Crystal record: Y6N3S2O (C2/m)

Y6N3S2O was derived from Sc2NO (R-3m; itself a constructed crystal) by replacing 66.7% of the O by S in an ordered pattern, then replacing Sc by Y.

Structure relaxed by r2SCAN in a DFT program. Relaxed separately: PBEsol and the machine-learned potential SevenNet-l3i5.

Computing times, on virtual CPUs of a shared AMD EPYC server
Method | k-points | One run
r2SCAN | 7×7×6 | 2.2 min on 1 CPU
PBEsol | 7×7×6 | 66 s on 1 CPU
r2SCAN+rVV10 | 7×7×6 | 60 s on 1 CPU
HSE12s+SOC | 7×7×6 | 5.2 min on 16 CPUs
SevenNet-l3i5 | n/a | under 1 s on 1 CPU
One run is the wall time to compute the 12-atom cell from scratch, at fixed geometry with those k-points, plus any analysis of its bands, orbitals and charges, which differs between methods.

The formation energy's elemental references include the S8 molecule. The density of states is a broadened average over interpolated bands, and can be 20% or more from the value at the Fermi level itself.

Property | Method and value
Formation energy (eV/atom) | r2SCAN gives −2.231, PBEsol gives −2.115, SevenNet-l3i5 gives −1.978
Volume per atom (Å³) | r2SCAN gives 16.62, PBEsol gives 16.14, SevenNet-l3i5 gives 16.71
Bulk modulus (GPa) | PBEsol gives 137, SevenNet-l3i5 gives 135
Density of states within 0.4 eV of E_F (states/eV per atom) | r2SCAN gives 0.27, PBEsol gives 0.27
Shear modulus (GPa) | PBEsol gives 88, SevenNet-l3i5 gives 65
Debye temperature from elasticity (K) | PBEsol gives 518, SevenNet-l3i5 gives 451

It has no band gap in r2SCAN, and the states at the Fermi level are mainly Y d. It has none in HSE12s+SOC either.

At 0 K, r2SCAN finds no imaginary vibration at the zone centre.

The crystal is monoclinic (C2/m). Its primitive cell in extended XYZ format, in Å:
12
Lattice="-5.3649 -3.0927 -0.0045 -5.369 3.0998 -0.0091 1.7823 -1.029 -5.9968" pbc="T T T"
N -7.143 -2.03 -3.007
N -5.371 1.038 -3.007
N -3.596 -2.086 -3.003
S -5.36 -3.084 -0.005
S -7.161 -0.003 -0.009
O -3.578 0.002 -0.005
Y -3.587 1.971 -1.71
Y -1.901 -0.966 -1.645
Y -5.287 -0.975 -1.71
Y -3.473 -0.058 -4.361
Y -7.156 0.104 -4.305
Y -0.086 -0.05 -4.296